Relaxed surfaces of TiNbGaC (P-3m1)

Miller indices refer to the conventional cell with roughly a = 3.1 Å, c = 13.5 Å. A slab's termination, or an adsorbate's site, needn't be the most stable one. Unless it was free, the lattice is the bulk crystal's, which may come from another functional.

A (0001) slab (2 C, 2 Ga, 2 Nb and 2 Ti atoms), relaxed in r2SCAN with the first 3 atoms held:
8
Lattice="3.0971 0 0 -1.5486 2.6822 0 0 0 26.1325" pbc="T T F"
Ga 1.549 0.894 11.83
Nb 0 1.788 14.046
C 0 0 15.286
Ti 1.549 0.894 7.409
C 0 0 8.504
Ti 0 1.788 9.67
Nb 1.549 0.894 16.532
Ga 0 1.788 18.727

A (10-10) slab (8 C, 8 Ga, 8 Nb and 8 Ti atoms), relaxed in r2SCAN:
32
Lattice="3.0971 0 0 0 13.5173 0 0 0 26.4028" pbc="T T F"
Ga 1.549 10.221 7.689
Nb 0 8.009 8.437
Ti 0 12.397 8.456
C 1.549 6.654 9.042
C 1.549 0.071 9.155
Ti 0 1.151 10.124
Nb 0 5.564 10.057
Ga 0 10.237 10.145
Ga 1.549 3.339 10.942
Nb 1.549 7.988 10.947
Ti 1.549 12.383 10.985
C 0 6.734 11.85
C 0 0.014 11.878
Ti 1.549 1.141 12.756
Nb 1.549 5.534 12.779
Ga 1.549 10.207 12.757
Ga 0 3.31 13.646
Nb 0 7.983 13.624
Ti 0 12.376 13.647
C 1.549 13.503 14.525
C 1.549 6.783 14.553
Ti 0 1.135 15.418
Nb 0 5.529 15.455
Ga 0 10.178 15.46
Ga 1.549 3.281 16.257
Nb 1.549 7.953 16.346
Ti 1.549 12.367 16.278
C 0 13.446 17.248
C 0 6.864 17.361
Ti 1.549 1.12 17.947
Nb 1.549 5.508 17.966
Ga 0 3.296 18.714

A (01-12) slab (10 C, 10 Ga, 10 Nb and 10 Ti atoms), relaxed in r2SCAN:
40
Lattice="3.0971 0 0 0 14.5428 0 0 0 27.3294" pbc="T T F"
Nb 0 8.338 7.534
Ga 0 11.012 8.298
Ti 1.549 13.258 8.423
C 1.549 7.298 8.479
C 0 0.074 8.658
Ti 1.549 1.42 9.178
Ga 0 3.807 9.267
Nb 0 6.528 9.777
Nb 1.549 9.147 9.861
Ga 1.549 11.799 10.737
Ti 0 14.141 10.801
C 0 8.254 11.126
C 1.549 0.976 11.221
Ga 1.549 4.735 11.507
Ti 0 2.352 11.619
Nb 1.549 7.436 12.403
Nb 0 10.056 12.38
Ga 0 12.766 13.247
Ti 1.549 0.571 13.283
C 0 1.979 13.665
C 1.549 9.25 13.665
Ti 1.549 3.387 14.046
Ga 0 5.734 14.083
Nb 0 8.444 14.95
Nb 1.549 11.065 14.926
Ti 0 1.606 15.711
Ga 1.549 13.765 15.823
C 1.549 2.981 16.108
C 0 10.247 16.203
Ti 0 4.36 16.528
Ga 1.549 6.701 16.592
Nb 1.549 9.354 17.468
Nb 0 11.972 17.553
Ga 0 0.151 18.062
Ti 1.549 2.537 18.151
C 0 3.884 18.672
Ti 1.549 5.242 18.906
C 1.549 11.202 18.85
Ga 0 7.488 19.032
Nb 0 10.163 19.795

A (10-13) slab (20 C, 20 Ga, 20 Nb and 20 Ti atoms), relaxed in r2SCAN:
80
Lattice="6.1942 0 0 1.5486 15.731 0 0 0 26.3037" pbc="T T F"
C 1.549 15.504 7.577
Ga 1.666 3.281 8.382
Ga 4.518 3.284 8.383
C 1.54 7.173 8.36
C 4.651 7.167 8.358
Nb 3.099 8.641 8.518
Nb 6.189 8.642 8.51
Ti 1.548 13.768 8.456
Ti 4.646 13.811 8.458
Ti 1.492 0.488 8.648
Ti 4.705 0.488 8.65
Nb 3.095 5.722 8.69
Nb 6.194 5.703 8.682
Ga 4.648 10.965 8.831
Ga 1.545 10.919 8.89
C 3.102 14.37 9.693
C 6.189 14.37 9.693
Ga 3.098 1.925 10.57
Ga 6.196 1.932 10.57
Nb 1.546 7.333 10.681
Nb 4.648 7.327 10.68
Ti 3.101 12.452 10.661
Ti 6.19 12.451 10.66
C 3.096 5.8 10.83
C 6.195 5.79 10.822
Nb 1.552 4.289 11.014
Nb 4.642 4.288 11.014
Ti 4.646 14.899 11.049
Ga 3.11 9.705 11.099
Ga 6.181 9.707 11.087
Ti 1.548 14.875 11.08
C 1.549 12.984 12.009
C 4.645 12.995 12.006
Ga 1.545 0.539 12.966
Ga 4.649 0.54 12.966
Nb 3.097 5.972 13
Nb 6.194 5.966 12.99
Ti 1.548 11.093 12.957
Ti 4.646 11.096 12.961
C 1.549 4.436 13.152
C 4.646 4.436 13.152
Nb 3.097 2.905 13.314
Nb 6.194 2.899 13.304
Ga 1.553 8.332 13.337
Ga 4.643 8.332 13.338
Ti 3.098 13.509 13.347
Ti 6.193 13.507 13.343
C 3.097 11.618 14.295
C 6.195 11.607 14.297
Ti 3.098 9.727 15.224
Ga 1.536 14.897 15.205
Ga 4.659 14.895 15.216
Nb 1.545 4.582 15.289
Nb 4.649 4.584 15.289
Ti 6.194 9.703 15.255
C 3.096 3.082 15.482
C 6.195 3.071 15.473
Nb 1.551 1.538 15.623
Nb 4.644 1.545 15.624
Ti 1.544 12.15 15.643
Ti 4.65 12.151 15.644
Ga 3.095 6.939 15.734
Ga 6.193 6.946 15.734
C 1.544 10.232 16.611
C 4.651 10.232 16.611
Ga 3.101 13.683 17.414
Ga 6.192 13.637 17.473
Nb 6.197 3.149 17.614
Nb 3.098 3.168 17.622
Ti 1.605 8.384 17.655
Ti 4.587 8.383 17.654
Nb 3.102 0.229 17.794
Nb 6.192 0.23 17.786
Ti 3.097 10.834 17.848
Ti 6.194 10.792 17.846
C 1.557 1.698 17.944
C 4.64 1.704 17.946
Ga 1.431 5.591 17.922
Ga 4.774 5.587 17.921
C 3.097 9.098 18.726

A (01-17) slab (28 C, 28 Ga, 28 Nb and 28 Ti atoms), relaxed in r2SCAN:
112
Lattice="6.1942 0 0 -1.5486 23.135 0 0 0 25.8261" pbc="T T F"
C 1.545 5.994 7.439
Nb 1.553 8.046 7.535
Nb 1.231 3.97 7.802
Ga 1.939 12.322 7.794
Ti 0.041 20.121 7.938
Ti 3.135 20.102 7.92
Ga 1.713 1.203 8.066
C 1.585 18.745 8.273
C 4.685 18.744 8.262
Ga 5.407 1.546 8.351
Ga -0.202 13.359 8.439
C 3.116 8.178 8.846
C -0.02 8.323 8.808
Ti 0.038 17.444 8.826
Ti 3.132 17.452 8.843
Nb 3.03 6.019 9.02
Nb 3.078 10.338 9.027
Nb 0.042 10.471 9.019
Nb 0.072 6.148 9.076
Ga 3.142 3.149 9.434
Ti -1.494 22.341 9.399
Ti 1.58 22.357 9.375
Ga 1.576 15.306 9.716
Ga 4.681 15.346 9.758
C 0.048 20.963 9.804
C 3.131 20.979 9.778
Ga 5.797 3.587 9.861
Ti 1.588 19.594 10.277
Ti 4.677 19.596 10.27
Nb 4.654 8.258 10.357
Nb 1.54 8.228 10.516
C 1.546 10.416 10.509
C 4.653 10.454 10.471
Nb 1.55 12.613 10.632
Nb 4.614 12.645 10.601
Ti 1.511 1.43 10.919
Ti 4.648 1.395 10.967
C 3.09 0.021 11.305
Ga 1.591 5.551 11.342
Ga 4.616 5.602 11.318
C 0.015 0.008 11.354
Ga 0.015 17.617 11.523
Ga 3.117 17.64 11.534
Ti 3.112 21.76 11.738
Ti 0.022 21.759 11.751
Nb -0.023 10.439 12.02
Nb 3.107 10.433 12.015
C -0.022 12.643 12.108
C 3.092 12.631 12.155
Nb 0.016 14.839 12.18
Nb 3.104 14.83 12.154
Ti 3.101 3.568 12.489
Ti -0.004 3.574 12.563
Ga -0.039 7.684 12.779
Ga 3.101 7.706 12.798
C 1.549 2.177 12.913
C 4.646 2.177 12.913
Ga 1.588 19.804 13.047
Ga 4.642 19.783 13.028
Ti -0.004 0.786 13.337
Ti 3.101 0.78 13.263
Nb 1.533 12.65 13.646
Nb 4.639 12.659 13.672
C 1.571 14.845 13.718
C 4.651 14.857 13.672
Nb 1.572 17.05 13.806
Nb 4.636 17.055 13.811
Ti 1.526 5.73 14.075
Ti 4.631 5.728 14.088
Ga 4.626 9.848 14.292
Ga 1.533 9.871 14.303
C 0.007 4.332 14.521
C 3.082 4.346 14.472
Ga -0.042 21.937 14.484
Ga 3.127 21.887 14.508
Ti 1.587 2.923 14.907
Ti 4.643 2.959 14.859
Nb 3.129 14.843 15.225
Nb -0.001 14.876 15.194
C 0.003 17.073 15.318
Nb 0.008 19.26 15.31
C 3.09 17.035 15.355
Ti -0.04 7.894 15.549
Nb 3.089 19.231 15.469
Ti 3.066 7.892 15.556
Ga 3.494 0.766 15.965
C 1.5 6.525 16.022
C 4.612 6.509 16.048
Ga 3.062 12.143 16.068
Ga -0.027 12.182 16.11
Ga -0.045 1.205 16.392
Ti 3.043 5.148 16.427
Ti -0.031 5.132 16.451
Nb 1.476 21.341 16.75
Nb 1.507 17.017 16.807
Nb 4.665 17.151 16.799
Nb 4.713 21.47 16.806
Ti 1.511 10.045 17
Ti 4.611 10.036 16.983
C 1.568 19.166 17.018
C 4.627 19.311 16.98
Ga 1.751 14.13 17.387
Ga 3.884 2.807 17.475
C -0.037 8.744 17.553
C 3.058 8.745 17.564
Ga 1.384 3.151 17.76
Ti 1.507 7.368 17.888
Ti 4.607 7.387 17.906
Nb 1.866 0.384 18.025
Ga -0.39 15.166 18.032
Nb -0.004 19.442 18.291
C 0.004 21.494 18.387

A (10-18) slab (16 C, 16 Ga, 16 Nb and 16 Ti atoms), relaxed in r2SCAN:
64
Lattice="3.0971 0 0 0 25.3602 0 0 0 25.9335" pbc="T T F"
Nb 1.549 2.311 7.392
Ga 1.549 23.276 7.453
C 0 3.752 7.732
Ti 0 14.249 8.145
C 0 16.265 8.225
Ti 0 18.212 8.204
Nb 1.549 4.972 8.567
Ga 0 20.984 8.713
Nb 0 25.251 8.653
Ga 1.549 8.771 8.933
C 1.549 1.307 9.234
Ti 1.549 11.909 9.465
C 1.549 14.016 9.486
Ti 1.549 16.141 9.585
Nb 0 2.751 9.839
Ga 0 6.856 9.861
Nb 1.549 22.936 10.222
Ga 1.549 18.733 10.425
C 0 24.391 10.649
Ti 0 9.663 10.904
C 0 11.757 10.87
Ti 0 13.858 10.954
Nb 1.549 0.463 11.214
Ga 1.549 4.642 11.329
Nb 0 20.711 11.67
Ga 0 16.491 11.893
Ti 1.549 7.374 12.177
C 1.549 22.144 12.234
C 1.549 9.5 12.332
Ti 1.549 11.611 12.341
Ga 0 2.42 12.654
Nb 0 23.58 12.714
Nb 1.549 18.46 13.22
Ga 1.549 14.259 13.279
Ti 0 5.068 13.592
C 0 7.179 13.602
C 0 19.895 13.699
Ti 0 9.305 13.757
Ga 1.549 0.188 14.041
Nb 1.549 21.328 14.263
Ga 0 12.037 14.605
Nb 0 16.217 14.719
Ti 1.549 2.821 14.98
Ti 1.549 7.016 15.03
C 1.549 4.922 15.063
C 1.549 17.648 15.284
Ga 0 23.306 15.509
Nb 0 19.103 15.711
Ga 1.549 9.823 16.073
Nb 1.549 13.928 16.094
Ti 0 0.538 16.348
C 0 2.663 16.448
Ti 0 4.77 16.469
C 0 15.372 16.699
Ga 0 7.908 17.001
Ga 1.549 21.056 17.22
Nb 1.549 16.788 17.281
Nb 0 11.707 17.367
C 1.549 0.415 17.709
Ti 1.549 23.828 17.73
Ti 1.549 2.43 17.789
C 1.549 12.928 18.201
Nb 0 14.368 18.542
Ga 0 18.764 18.48

A (02-21) slab (16 C, 16 Ga, 16 Nb and 16 Ti atoms), relaxed in r2SCAN with the first 28 atoms held:
64
Lattice="3.0971 0 0 -1.5486 27.1673 0 0 0 27.2546" pbc="T T F"
Ga 1.549 24.234 11.394
C 0 13.981 11.512
Ga 1.549 3.728 11.631
Nb 1.549 19.56 11.857
Ti 0 26.477 12.07
C 0 7.255 12.18
Ti 1.549 15.201 12.29
Nb 0 22.117 12.502
Ga 1.549 10.783 12.728
C 0 0.53 12.847
Ga 0 17.444 12.966
Nb 1.549 6.109 13.192
Ti 0 13.025 13.404
C 1.549 20.971 13.514
Ti 1.549 1.75 13.624
Nb 0 8.666 13.837
Ga 0 24.499 14.063
C 1.549 14.246 14.182
Ga 0 3.992 14.3
Nb 0 19.825 14.526
Ti 1.549 26.741 14.739
C 1.549 7.52 14.849
Ti 0 15.466 14.959
Nb 1.549 22.382 15.171
Ga 0 11.048 15.397
C 1.549 0.794 15.516
Ga 1.549 17.708 15.635
Nb 0 6.374 15.861
Ga 1.549 10.278 7.688
Ti 0 12.524 8.226
Nb 0 8.15 8.652
C 1.549 13.783 8.799
Ga 0 23.977 9.002
C 1.549 6.864 9.399
Ti 1.549 26.237 9.544
Ti 0 14.939 9.667
Nb 1.549 21.842 9.984
C 1.549 0.322 10.129
Ga 0 10.542 10.12
Nb 0 5.881 10.516
Ga 1.549 17.208 10.453
Ti 1.549 12.761 10.746
C 0 20.605 10.769
Ti 0 1.49 10.992
Nb 1.549 8.391 11.154
Ti 1.549 13.288 16.036
C 0 21.25 16.184
Ti 0 2.017 16.279
Nb 1.549 8.889 16.51
Ga 1.549 24.739 16.785
Ga 1.549 4.231 16.906
C 0 14.457 16.899
Nb 1.549 20.082 17.202
Ti 0 26.996 17.368
Ti 1.549 15.702 17.489
C 0 7.904 17.624
Nb 0 22.59 17.857
C 0 1.003 18.223
Ga 0 17.856 18.234
Nb 1.549 6.618 18.367
Ti 1.549 2.257 18.802
C 1.549 21.582 18.974
Ga 0 4.498 19.344
Nb 0 20.305 19.613

A (10-13) slab (10 C, 10 Ga, 10 Nb and 10 Ti atoms), relaxed in r2SCAN with the first 16 atoms held:
40
Lattice="3.0971 0 0 1.5486 15.731 0 0 0 25.3828" pbc="T T F"
C 3.097 11.615 11.079
Ti 3.097 9.723 12.033
Ga 1.549 14.91 11.999
Nb 1.549 4.587 12.097
C 3.097 3.064 12.231
Nb 1.549 1.54 12.365
Ti 1.549 12.135 12.429
Ga 3.097 6.948 12.462
C 1.549 10.243 13.383
Ti 1.549 8.351 14.338
Ga 3.097 13.538 14.304
Nb 3.097 3.215 14.402
C 1.549 1.692 14.536
Nb 3.097 0.168 14.669
Ti 3.097 10.763 14.733
Ga 1.549 5.576 14.767
Ga 3.097 1.869 7.44
C 3.097 5.817 7.449
Ti 3.097 12.446 7.501
Nb 1.549 7.285 7.617
Nb 1.549 4.36 7.773
Ti 1.549 14.833 7.84
Ga 3.097 9.612 7.903
C 1.549 12.987 8.772
Ga 1.549 0.549 9.673
Ti 1.549 11.093 9.727
Nb 3.097 5.96 9.779
C 1.549 4.427 9.916
Nb 3.097 2.92 10.083
Ti 3.097 13.515 10.12
Ga 1.549 8.336 10.189
C 3.097 8.871 15.698
Ga 1.549 12.289 16.527
Nb 1.549 1.769 16.685
Ti 3.097 7.018 16.848
Nb 3.097 14.582 16.859
C 3.097 0.318 17.003
Ga 3.097 4.181 17.003
Ti 1.549 9.442 16.976
C 1.549 7.742 17.812

A (10-17) slab (28 C, 28 Ga, 28 Nb and 28 Ti atoms), relaxed in r2SCAN:
112
Lattice="6.1942 0 0 1.5486 23.135 0 0 0 25.75" pbc="T T F"
C 1.553 22.847 7.592
Nb 3.096 9.134 7.737
Nb 6.193 9.137 7.736
Ti 1.553 20.928 7.684
Ti 4.648 20.979 7.699
C 1.548 10.597 7.969
C 4.644 10.596 7.97
Ga 3.098 4.781 8.106
Ga 6.194 4.759 8.117
Nb 3.096 11.874 8.711
Nb 6.193 11.872 8.715
Ga 3.099 15.694 8.82
Ga 6.193 15.697 8.821
Ti 3.032 23.076 8.889
Ti 6.268 23.074 8.89
C 3.102 20.964 9.051
C 6.195 20.963 9.05
Nb 1.545 6.818 9.168
Nb 4.647 6.818 9.168
Ti 3.113 18.836 9.151
Ti 6.182 18.836 9.151
Ga 1.625 2.698 9.47
Ga 4.526 2.683 9.476
C 3.096 8.271 9.655
C 6.193 8.273 9.654
Ga 1.548 13.844 9.866
Ga 4.646 13.843 9.869
Nb 1.547 9.754 10.145
Nb 4.644 9.754 10.146
Ti 1.551 20.86 10.516
Ti 4.648 20.909 10.496
C 1.55 18.77 10.559
C 4.647 18.79 10.571
Ti 1.549 16.696 10.735
Ti 4.647 16.698 10.737
Nb 3.095 4.682 10.894
Nb 6.191 4.661 10.882
Ga 3.101 0.436 11.183
Ga 6.197 0.41 11.214
C 1.542 6.132 11.253
C 4.648 6.133 11.254
Ga 3.095 11.738 11.487
Ga 6.193 11.731 11.492
Nb 3.095 7.584 11.693
Nb 6.192 7.58 11.692
Ti 3.098 18.736 12.035
Ti 6.196 18.737 12.035
Ti 3.097 14.503 12.146
Ti 6.194 14.503 12.147
C 3.098 16.632 12.17
C 6.194 16.632 12.169
Nb 1.552 2.473 12.372
Nb 4.645 2.474 12.374
Ga 3.099 21.42 12.777
Ga 6.196 21.42 12.777
C 3.097 3.949 12.875
C 6.194 3.949 12.875
Ga 1.547 9.612 12.973
Ga 4.644 9.613 12.973
Nb 1.55 5.424 13.376
Nb 4.642 5.425 13.378
C 1.548 14.401 13.581
C 4.645 14.401 13.58
Ti 1.549 16.53 13.603
Ti 4.646 16.529 13.604
Ti 1.546 12.296 13.715
Ti 4.645 12.297 13.715
Nb 3.099 0.314 14.057
Nb 6.196 0.318 14.058
Ga 1.55 19.302 14.258
Ga 4.647 19.295 14.263
C 1.547 1.765 14.496
C 4.653 1.766 14.497
Ga 6.191 7.488 14.536
Ga 3.094 7.462 14.567
Nb 3.099 3.216 14.856
Nb 6.197 3.237 14.868
Ti 3.096 14.335 15.013
Ti 6.194 14.337 15.015
Ti 6.192 10.173 15.234
C 3.096 12.243 15.179
C 6.193 12.263 15.191
Ti 3.095 10.124 15.254
Nb 3.098 21.279 15.604
Nb 6.196 21.279 15.605
Ga 3.097 17.19 15.881
Ga 6.195 17.189 15.884
C 1.55 22.76 16.096
C 4.647 22.762 16.095
Ga 1.668 5.215 16.274
Ga 4.57 5.2 16.28
Nb 1.547 1.08 16.582
Nb 4.649 1.08 16.582
Ti 1.561 12.197 16.599
Ti 4.63 12.197 16.599
C 1.547 10.07 16.7
C 4.641 10.069 16.699
Ti 1.475 7.959 16.86
Ti 4.711 7.957 16.861
Ga 1.55 15.336 16.929
Ga 4.644 15.339 16.93
Nb 1.549 19.161 17.035
Nb 4.646 19.159 17.039
Ga 3.097 3.117 17.644
Ga 6.195 3.139 17.633
C 3.098 20.437 17.78
C 6.195 20.436 17.781
Nb 1.55 21.896 18.014
Nb 4.647 21.899 18.013
Ti 3.094 10.054 18.051
Ti 6.19 10.104 18.066
C 6.19 8.185 18.158

A (01-13) slab (20 C, 20 Ga, 20 Nb and 20 Ti atoms), relaxed in r2SCAN:
80
Lattice="3.0971 0 0 0 31.462 0 0 0 26.3037" pbc="T T F"
C 0 5.938 7.357
Nb 0 7.721 8.235
Nb 1.549 23.509 8.332
Nb 1.549 5.184 8.435
Ga 1.549 2.418 8.514
Ti 1.549 13.037 8.469
C 0 14.427 8.492
Ga 0 18.307 8.524
Ti 0 28.651 8.576
C 1.549 30.041 8.557
Ga 0 10.759 8.731
Ti 0 0.001 8.824
Ti 1.549 15.838 8.796
Nb 0 21.007 8.781
Ga 1.549 26.362 8.774
C 1.549 7.115 9.545
C 0 22.974 9.659
Nb 1.549 9.147 10.507
Ga 0 3.725 10.553
Ti 0 14.297 10.682
Ga 1.549 19.503 10.666
Nb 0 24.896 10.67
Ti 1.549 29.981 10.748
C 1.549 15.734 10.877
C 0 31.417 10.915
Nb 0 6.538 10.957
Ga 1.549 11.956 10.958
Ti 1.549 1.378 11.07
Ti 0 17.163 11.063
Nb 1.549 22.322 11.075
Ga 0 27.677 11.104
C 0 8.526 11.897
C 1.549 24.289 12.065
Nb 0 10.514 12.848
Ga 1.549 5.145 12.922
Ti 1.549 15.659 12.979
Ga 0 20.871 12.988
Nb 1.549 26.26 13.006
Ti 0 31.381 13.024
C 1.549 1.372 13.152
C 0 17.103 13.152
Ti 0 2.825 13.28
Nb 1.549 7.946 13.297
Ga 0 13.335 13.316
Ti 1.549 18.547 13.325
Ga 1.549 29.061 13.382
Nb 0 23.692 13.456
C 1.549 9.917 14.239
C 0 25.68 14.407
Ti 1.549 1.366 15.234
Ga 0 6.529 15.2
Nb 1.549 11.884 15.229
Ti 0 17.043 15.241
Ga 1.549 22.25 15.346
Nb 0 27.668 15.347
C 0 2.789 15.389
C 1.549 18.472 15.427
Ti 1.549 4.224 15.556
Nb 0 9.31 15.633
Ga 1.549 14.703 15.638
Ti 0 19.909 15.622
Nb 1.549 25.059 15.796
Ga 0 30.481 15.751
C 0 11.232 16.645
C 1.549 27.091 16.759
Ti 0 2.743 17.48
Ga 1.549 7.844 17.53
Nb 0 13.198 17.523
Ti 1.549 18.368 17.508
Ga 0 23.447 17.572
C 1.549 4.165 17.746
Ti 0 5.555 17.728
Ga 1.549 0.326 17.789
Ga 0 15.899 17.78
C 0 19.779 17.811
Ti 1.549 21.168 17.835
Nb 1.549 29.022 17.869
Nb 1.549 10.697 17.972
Nb 0 26.485 18.069
C 0 28.268 18.947

A (01-15) slab (24 C, 24 Ga, 24 Nb and 24 Ti atoms), relaxed in r2SCAN:
96
Lattice="3.0971 0 0 0 38.0826 0 0 0 26.2044" pbc="T T F"
C 0 4.928 7.329
Ga 1.549 28.616 7.429
Ga 0 9.723 7.544
Nb 0 6.876 7.743
Nb 1.549 25.939 7.796
Ti 0 16.646 8.298
Ti 1.549 35.681 8.325
C 1.549 15.239 8.385
C 0 34.278 8.409
Nb 1.549 4.456 8.556
Ti 0 13.867 8.711
Ti 1.549 32.901 8.728
Nb 0 23.57 8.843
Ga 1.549 1.774 9.243
C 1.549 6.611 9.17
Ga 0 20.879 9.21
C 0 25.7 9.207
Ga 1.549 11.62 9.26
Ga 0 30.653 9.279
Nb 1.549 8.802 9.692
Nb 0 27.84 9.713
Ti 1.549 18.588 10.115
Ti 0 37.614 10.136
C 0 17.156 10.287
C 1.549 36.184 10.317
Ti 1.549 15.719 10.513
Ti 0 34.746 10.538
Nb 0 6.383 10.685
Nb 1.549 25.441 10.737
Ga 0 3.569 10.959
Ga 1.549 22.621 11.029
C 0 8.536 11.166
C 1.549 27.613 11.19
Ga 0 13.561 11.396
Ga 1.549 32.597 11.409
Nb 0 10.707 11.569
Nb 1.549 29.763 11.597
Ti 1.549 1.422 11.993
Ti 0 20.48 11.991
C 1.549 19.036 12.159
C 0 38.066 12.173
Ti 0 17.601 12.349
Ti 1.549 36.632 12.381
Nb 1.549 8.314 12.657
Nb 0 27.371 12.677
Ga 1.549 5.489 12.913
Ga 0 24.521 12.941
C 1.549 10.457 13.088
C 0 29.514 13.117
Ga 1.549 15.45 13.263
Ga 0 34.483 13.291
Nb 1.549 12.601 13.528
Nb 0 31.657 13.547
Ti 0 3.339 13.824
Ti 1.549 22.37 13.855
C 1.549 1.906 14.031
C 0 20.936 14.046
Ti 0 0.467 14.211
Ti 1.549 19.492 14.213
Nb 0 10.209 14.608
Nb 1.549 29.265 14.635
Ga 0 7.375 14.796
Ga 1.549 26.411 14.809
C 0 12.358 15.015
C 1.549 31.436 15.038
Ga 0 17.351 15.176
Ga 1.549 36.403 15.245
Nb 0 14.53 15.468
Nb 1.549 33.588 15.52
Ti 1.549 5.225 15.666
Ti 0 24.253 15.691
C 0 3.787 15.888
C 1.549 22.816 15.917
Ti 1.549 2.357 16.068
Ti 0 21.384 16.09
Nb 1.549 12.131 16.492
Nb 0 31.169 16.512
Ga 1.549 9.319 16.925
Ga 0 28.351 16.944
Ga 0 0.115 16.961
C 1.549 14.272 16.997
Ga 1.549 19.093 16.994
C 0 33.361 17.034
Nb 1.549 16.402 17.361
Ti 0 7.07 17.477
Ti 1.549 26.105 17.493
Nb 0 35.515 17.648
C 1.549 5.694 17.796
C 0 24.732 17.819
Ti 0 4.29 17.879
Ti 1.549 23.326 17.906
Nb 0 14.032 18.408
Nb 1.549 33.096 18.462
Ga 1.549 30.248 18.661
Ga 0 11.355 18.775
C 1.549 35.044 18.876

A (01-16) slab (12 C, 12 Ga, 12 Nb and 12 Ti atoms), relaxed in r2SCAN:
48
Lattice="3.0971 0 0 0 21.0168 0 0 0 24.0983" pbc="T T F"
Nb 1.549 0.252 7.54
Ga 1.549 7.093 7.461
Ti 1.549 14.152 7.551
C 1.549 2.253 7.702
C 0 12.764 7.779
Nb 1.549 4.307 7.943
Ga 1.549 18.537 8.146
Ti 1.549 11.43 8.243
Ga 0 9.214 8.946
Nb 0 2.094 9.202
Ti 0 16.296 9.18
C 0 4.308 9.4
C 1.549 14.885 9.469
Nb 0 6.468 9.72
Ti 0 13.469 9.839
Ga 0 20.381 9.756
Nb 1.549 4.183 10.928
Ga 1.549 11.424 10.949
Ti 1.549 18.328 10.911
C 1.549 6.363 11.219
C 0 16.906 11.186
Nb 1.549 8.565 11.36
Ga 1.549 1.414 11.505
Ti 1.549 15.495 11.494
Ga 0 13.442 12.593
Ti 0 20.378 12.604
Nb 0 6.29 12.738
C 0 8.492 12.879
C 1.549 18.966 12.912
Ga 0 3.431 13.15
Nb 0 10.672 13.17
Ti 0 17.544 13.188
Ti 1.549 1.387 14.259
Ga 1.549 15.491 14.343
Nb 1.549 8.387 14.378
C 0 20.987 14.629
C 1.549 10.547 14.698
Nb 1.549 12.762 14.897
Ti 1.549 19.576 14.918
Ga 1.549 5.642 15.152
Ti 0 3.426 15.855
Ga 0 17.335 15.952
Nb 0 10.549 16.155
C 1.549 2.092 16.319
C 0 12.602 16.397
Ti 0 0.704 16.547
Ga 0 7.762 16.637
Nb 0 14.603 16.558
